Relaxed structures from a DFT study of these cases:
- a 2-atom Rh cluster on Si(110), with one H on each top Si atom
- a single Rh adatom on Si(110), with one H on each top Si atom
- a 3-atom Rh cluster on Si(110), with one H on each top Si atom

They can include metastable forms and reference structures, such as a clean host or a free molecule. Learned potentials proposed many of the starting structures, and made any amorphous part.

A slab (H24Rh3Si60, net moment 1 μB), relaxed in r2SCAN+rVV10 with the first 24 atoms held:
87
Lattice="11.531 0 0 0 10.8715 0 0 0 28.6" pbc="T T F"
H 0 0.874 2
H 3.844 0.874 2
H 7.687 0.874 2
H 1.922 3.203 2
H 5.766 3.203 2
H 9.609 3.203 2
H 0 6.31 2
H 3.844 6.31 2
H 7.687 6.31 2
H 1.922 8.639 2
H 5.766 8.639 2
H 9.609 8.639 2
Si 0 0 3.214
Si 3.844 0 3.214
Si 7.687 0 3.214
Si 1.922 4.077 3.214
Si 5.766 4.077 3.214
Si 9.609 4.077 3.214
Si 0 5.436 3.214
Si 3.844 5.436 3.214
Si 7.687 5.436 3.214
Si 1.922 9.513 3.214
Si 5.766 9.513 3.214
Si 9.609 9.513 3.214
Si 0.007 1.374 5.123
Si 3.829 1.365 5.13
Si 7.69 1.375 5.122
Si 1.917 2.727 5.126
Si 5.756 2.712 5.129
Si 9.615 2.724 5.137
Si 3.84 6.791 5.125
Si 7.688 6.787 5.128
Si 5.764 8.149 5.112
Si 9.623 8.135 5.105
Si 1.916 8.159 5.145
Si 0.011 6.771 5.156
Si 9.648 9.586 6.94
Si 7.695 0.016 7.034
Si 3.829 5.402 7.022
Si 7.684 5.391 7.023
Si 5.755 9.564 6.977
Si 3.83 0.025 7.063
Si 0.023 0.072 7.075
Si 1.922 4.037 7.075
Si 5.761 4.04 7.066
Si 9.604 4.041 7.088
Si 11.523 5.404 7.097
Si 1.909 9.528 7.072
Si 7.657 6.872 8.812
Si 5.713 8.196 8.844
Si 9.593 8.249 8.813
Si 3.821 6.817 8.874
Si 7.726 1.268 9.025
Si 1.978 2.708 9.035
Si 5.82 2.663 8.995
Si 11.492 6.773 9.013
Si 1.873 8.155 8.99
Si 3.892 1.295 9.059
Si 11.528 1.4 9.052
Si 9.576 2.756 9.078
Rh 9.369 6.588 10.585
Si 3.957 5.519 10.803
Si 9.62 9.561 10.758
Si 5.829 4.109 10.868
Si 2.011 4.164 10.895
Si 9.55 4.263 10.923
Si 5.697 9.205 10.942
Si 1.897 9.479 10.93
Si 0.006 10.858 10.949
Si 0.05 5.451 11.042
Si 7.185 6.008 11.018
Si 3.882 10.715 10.965
Si 7.497 10.799 10.974
Rh 7.833 8.569 11.875
H 9.593 8.3 11.983
H 7.489 0.946 12.064
H 2.046 3.328 12.136
H 5.79 3.328 12.14
H 3.864 6.537 12.052
H 1.844 8.579 12.121
H 3.911 0.711 12.182
H 11.493 0.825 12.184
H 9.156 3.527 12.158
Rh 5.528 7.14 12.183
H 0.303 6.253 12.281
H 6.928 7.585 13.025
H 7.732 9.439 13.137

A slab (H24Rh3Si60, net moment 1 μB), relaxed in r2SCAN+rVV10 with the first 24 atoms held:
87
Lattice="11.531 0 0 0 10.8715 0 0 0 28.6" pbc="T T F"
H 0 0.874 2
H 3.844 0.874 2
H 7.687 0.874 2
H 1.922 3.203 2
H 5.766 3.203 2
H 9.609 3.203 2
H 0 6.31 2
H 3.844 6.31 2
H 7.687 6.31 2
H 1.922 8.639 2
H 5.766 8.639 2
H 9.609 8.639 2
Si 0 0 3.214
Si 3.844 0 3.214
Si 7.687 0 3.214
Si 1.922 4.077 3.214
Si 5.766 4.077 3.214
Si 9.609 4.077 3.214
Si 0 5.436 3.214
Si 3.844 5.436 3.214
Si 7.687 5.436 3.214
Si 1.922 9.513 3.214
Si 5.766 9.513 3.214
Si 9.609 9.513 3.214
Si 0.008 1.359 5.137
Si 3.829 1.382 5.085
Si 7.691 1.36 5.108
Si 1.921 2.742 5.14
Si 5.764 2.715 5.117
Si 9.612 2.714 5.132
Si -0.001 6.778 5.142
Si 3.84 6.801 5.128
Si 7.692 6.812 5.119
Si 1.914 8.146 5.124
Si 9.62 8.155 5.148
Si 5.761 8.156 5.157
Si 3.828 0.001 6.952
Si 5.75 4.109 7.008
Si 7.678 5.441 7.02
Si 0.008 10.849 7.044
Si 7.679 10.832 6.983
Si 1.95 4.088 7.083
Si 9.607 4.063 7.066
Si 0.001 5.42 7.074
Si 3.863 5.496 7.082
Si 1.924 9.481 7.052
Si 5.731 9.515 7.093
Si 9.619 9.493 7.095
Si 7.668 1.399 8.816
Si 3.865 1.309 8.874
Si 5.74 2.725 8.884
Si 0.018 1.308 8.975
Si 1.947 2.666 8.971
Si 9.637 2.679 8.986
Si 7.825 6.669 8.985
Si 11.528 6.747 9.017
Si 3.893 6.862 9.028
Si 1.906 8.111 8.983
Si 9.67 8.182 9.071
Si 5.495 8.621 9.301
Rh 7.501 8.425 10.507
Si 4.22 10.475 10.461
Si 7.221 10.739 10.516
Si 5.781 4.008 10.844
Si 2.071 9.533 10.835
Si 1.987 4.022 10.879
Si 9.671 3.977 10.939
Si 0.051 5.338 10.908
Si 7.748 5.308 10.905
Si 3.887 5.402 10.883
Si 0.12 10.855 10.912
Si 9.968 9.213 11.256
H 4.093 0.622 11.892
H 10.746 8.133 11.941
H 5.755 2.999 11.988
H 0.197 0.926 12.071
H 9.692 3.058 12.12
H 2.015 3.16 12.1
H 3.903 6.217 12.138
H 7.711 6.231 12.097
H 2.108 8.689 12.072
Rh 5.7 0.461 12.163
H 0.08 6.146 12.16
Si 6.389 9.179 12.4
Rh 8.283 10.417 12.43
H 7.292 0.791 13.118
H 5.773 8.27 13.419

A slab (H24Rh3Si60, net moment 1 μB), relaxed in r2SCAN+rVV10 with the first 24 atoms held:
87
Lattice="11.531 0 0 0 10.8715 0 0 0 28.6" pbc="T T F"
H 0 0.874 2
H 3.844 0.874 2
H 7.687 0.874 2
H 1.922 3.203 2
H 5.766 3.203 2
H 9.609 3.203 2
H 0 6.31 2
H 3.844 6.31 2
H 7.687 6.31 2
H 1.922 8.639 2
H 5.766 8.639 2
H 9.609 8.639 2
Si 0 0 3.214
Si 3.844 0 3.214
Si 7.687 0 3.214
Si 1.922 4.077 3.214
Si 5.766 4.077 3.214
Si 9.609 4.077 3.214
Si 0 5.436 3.214
Si 3.844 5.436 3.214
Si 7.687 5.436 3.214
Si 1.922 9.513 3.214
Si 5.766 9.513 3.214
Si 9.609 9.513 3.214
Si 0.007 1.351 5.143
Si 3.836 1.379 5.097
Si 7.696 1.367 5.131
Si 1.915 2.729 5.148
Si 5.773 2.72 5.141
Si 9.62 2.721 5.138
Si 3.841 6.804 5.106
Si 7.694 6.796 5.118
Si 11.52 6.786 5.136
Si 1.907 8.14 5.126
Si 5.774 8.152 5.121
Si 9.608 8.163 5.135
Si 3.852 5.422 6.99
Si 7.683 5.431 7.023
Si 5.772 9.552 7.01
Si 3.808 10.838 6.952
Si 7.688 0.038 7.071
Si 1.921 4.077 7.094
Si 5.768 4.066 7.077
Si 9.608 4.069 7.073
Si 0.001 5.432 7.064
Si 1.905 9.469 7.066
Si 9.602 9.522 7.061
Si 0.002 10.869 7.079
Si 3.861 1.322 8.829
Si 3.916 6.804 8.871
Si 7.684 6.813 8.916
Si 5.792 8.207 8.918
Si 0.011 1.352 9.014
Si 7.656 1.391 9.018
Si 9.605 2.716 9.01
Si 5.737 2.76 9.036
Si 0.019 6.762 9.005
Si 1.951 8.12 9.024
Si 9.629 8.133 8.962
Si 1.916 2.751 9.05
Si 4.451 5.235 10.539
Rh 4.015 2.95 10.697
Si 3.856 0.037 10.776
Si 7.488 5.396 10.756
Si 9.472 4.121 10.899
Si 11.472 5.413 10.932
Si 1.948 9.54 10.913
Si 5.757 9.53 10.868
Si 9.594 9.474 10.878
Si 7.695 10.849 10.901
Si 11.511 10.815 10.902
Si 1.643 3.757 11.235
H 3.868 1.173 11.839
H 0.825 2.714 11.932
H 5.701 8.562 12.037
H 7.696 0.826 12.133
H 9.446 3.265 12.125
H 11.412 6.348 12.102
H 7.53 6.365 12.09
H 9.582 8.601 12.092
H 2.016 8.687 12.14
H 11.469 0.747 12.156
Rh 5.813 5.975 12.259
Si 5.194 3.797 12.491
Rh 3.276 5.021 12.454
H 4.219 6.284 13.19
H 5.874 2.922 13.497

A slab (H24Rh3Si60, net moment 1 μB), relaxed in PBEsol with the first 24 atoms held:
87
Lattice="11.531 0 0 0 10.8715 0 0 0 28.6" pbc="T T F"
H 0 0.874 2
H 3.844 0.874 2
H 7.687 0.874 2
H 1.922 3.203 2
H 5.766 3.203 2
H 9.609 3.203 2
H 0 6.31 2
H 3.844 6.31 2
H 7.687 6.31 2
H 1.922 8.639 2
H 5.766 8.639 2
H 9.609 8.639 2
Si 0 0 3.214
Si 3.844 0 3.214
Si 7.687 0 3.214
Si 1.922 4.077 3.214
Si 5.766 4.077 3.214
Si 9.609 4.077 3.214
Si 0 5.436 3.214
Si 3.844 5.436 3.214
Si 7.687 5.436 3.214
Si 1.922 9.513 3.214
Si 5.766 9.513 3.214
Si 9.609 9.513 3.214
Si 0.008 1.361 5.135
Si 3.83 1.373 5.093
Si 7.691 1.362 5.107
Si 1.923 2.74 5.139
Si 5.76 2.708 5.113
Si 9.612 2.715 5.134
Si 0.001 6.773 5.145
Si 3.838 6.798 5.129
Si 7.691 6.83 5.078
Si 1.913 8.152 5.128
Si 9.626 8.16 5.148
Si 5.756 8.159 5.152
Si 7.662 5.42 6.924
Si 3.846 0.002 6.973
Si 5.739 4.086 7.012
Si 1.926 9.502 7.049
Si 7.679 10.849 6.989
Si 1.95 4.073 7.088
Si 9.596 4.052 7.078
Si 11.529 5.404 7.07
Si 3.86 5.486 7.078
Si 5.749 9.505 7.097
Si 9.617 9.511 7.087
Si 0.004 10.869 7.05
Si 7.833 6.684 8.837
Si 3.885 1.301 8.912
Si 7.657 1.363 8.871
Si 5.753 2.732 8.922
Si -0.001 1.325 8.991
Si 1.951 2.651 8.98
Si 9.605 2.696 9.031
Si 11.525 6.752 8.991
Si 3.894 6.87 9.007
Si 1.907 8.113 8.955
Si 9.662 8.191 9.047
Si 5.547 8.597 9.296
Si 4.262 10.434 10.475
Si 7.146 10.585 10.478
Rh 7.524 8.235 10.577
Si 5.792 4.094 10.843
Si 7.728 5.433 10.767
Si 2.076 9.515 10.811
Si 1.981 4.033 10.868
Si 9.636 4.086 10.947
Si 0.062 5.371 10.892
Si 3.865 5.431 10.869
Si 0.109 10.828 10.9
Si 9.964 9.165 11.237
H 7.688 6.707 11.753
H 10.788 8.087 11.904
H 4.08 0.52 11.975
H 5.828 3.134 12.03
H 0.189 0.885 12.085
H 2.002 3.181 12.111
H 0.113 6.204 12.143
H 3.868 6.264 12.127
H 2.098 8.655 12.05
Rh 5.698 0.315 12.195
H 9.6 3.21 12.173
Rh 8.262 10.318 12.397
Si 6.396 9.037 12.472
H 7.291 0.679 13.112
H 5.835 8.195 13.598

A slab (H24Rh3Si60, net moment 1 μB), relaxed in rev-vdW-DF2 with the first 24 atoms held:
87
Lattice="11.531 0 0 0 10.8715 0 0 0 28.6" pbc="T T F"
H 0 0.874 2
H 3.844 0.874 2
H 7.687 0.874 2
H 1.922 3.203 2
H 5.766 3.203 2
H 9.609 3.203 2
H 0 6.31 2
H 3.844 6.31 2
H 7.687 6.31 2
H 1.922 8.639 2
H 5.766 8.639 2
H 9.609 8.639 2
Si 0 0 3.214
Si 3.844 0 3.214
Si 7.687 0 3.214
Si 1.922 4.077 3.214
Si 5.766 4.077 3.214
Si 9.609 4.077 3.214
Si 0 5.436 3.214
Si 3.844 5.436 3.214
Si 7.687 5.436 3.214
Si 1.922 9.513 3.214
Si 5.766 9.513 3.214
Si 9.609 9.513 3.214
Si 0.007 1.358 5.149
Si 3.829 1.377 5.098
Si 7.692 1.355 5.121
Si 5.765 2.716 5.127
Si 9.61 2.72 5.147
Si 3.84 6.798 5.138
Si 7.693 6.812 5.128
Si 1.915 8.149 5.136
Si 1.921 2.745 5.152
Si 0 6.775 5.154
Si 5.761 8.158 5.165
Si 9.623 8.159 5.161
Si 3.834 0 6.976
Si 5.746 4.103 7.03
Si 7.669 5.449 7.04
Si 7.68 10.831 7.007
Si 1.948 4.082 7.107
Si 9.604 4.066 7.095
Si 0.001 5.423 7.098
Si 3.861 5.495 7.101
Si 1.927 9.479 7.075
Si 5.736 9.504 7.116
Si 9.622 9.491 7.119
Si 0.011 10.852 7.066
Si 7.672 1.402 8.846
Si 3.87 1.299 8.912
Si 5.74 2.729 8.922
Si 0.021 1.301 9.01
Si 1.952 2.664 9.006
Si 9.643 2.683 9.023
Si 7.827 6.683 9.019
Si 1.91 8.11 9.014
Si 11.529 6.743 9.053
Si 3.898 6.854 9.056
Si 9.675 8.195 9.112
Si 5.498 8.622 9.333
Si 4.228 10.474 10.521
Rh 7.506 8.414 10.57
Si 7.206 10.752 10.565
Si 1.993 4.015 10.927
Si 5.784 4.01 10.893
Si 7.749 5.317 10.949
Si 3.888 5.407 10.93
Si 2.076 9.519 10.883
Si 9.672 3.978 10.988
Si 0.057 5.337 10.958
Si 0.124 10.852 10.961
Si 9.965 9.21 11.325
H 4.062 0.703 11.964
H 5.764 2.987 12.037
H 10.751 8.12 12.004
H 0.208 0.94 12.118
H 2.021 3.136 12.15
H 7.722 6.254 12.144
H 2.106 8.655 12.118
Rh 5.672 0.448 12.232
H 9.68 3.047 12.172
H 0.087 6.161 12.212
H 3.904 6.244 12.182
Si 6.343 9.142 12.469
Rh 8.253 10.387 12.499
H 7.268 0.763 13.223
H 5.728 8.239 13.511
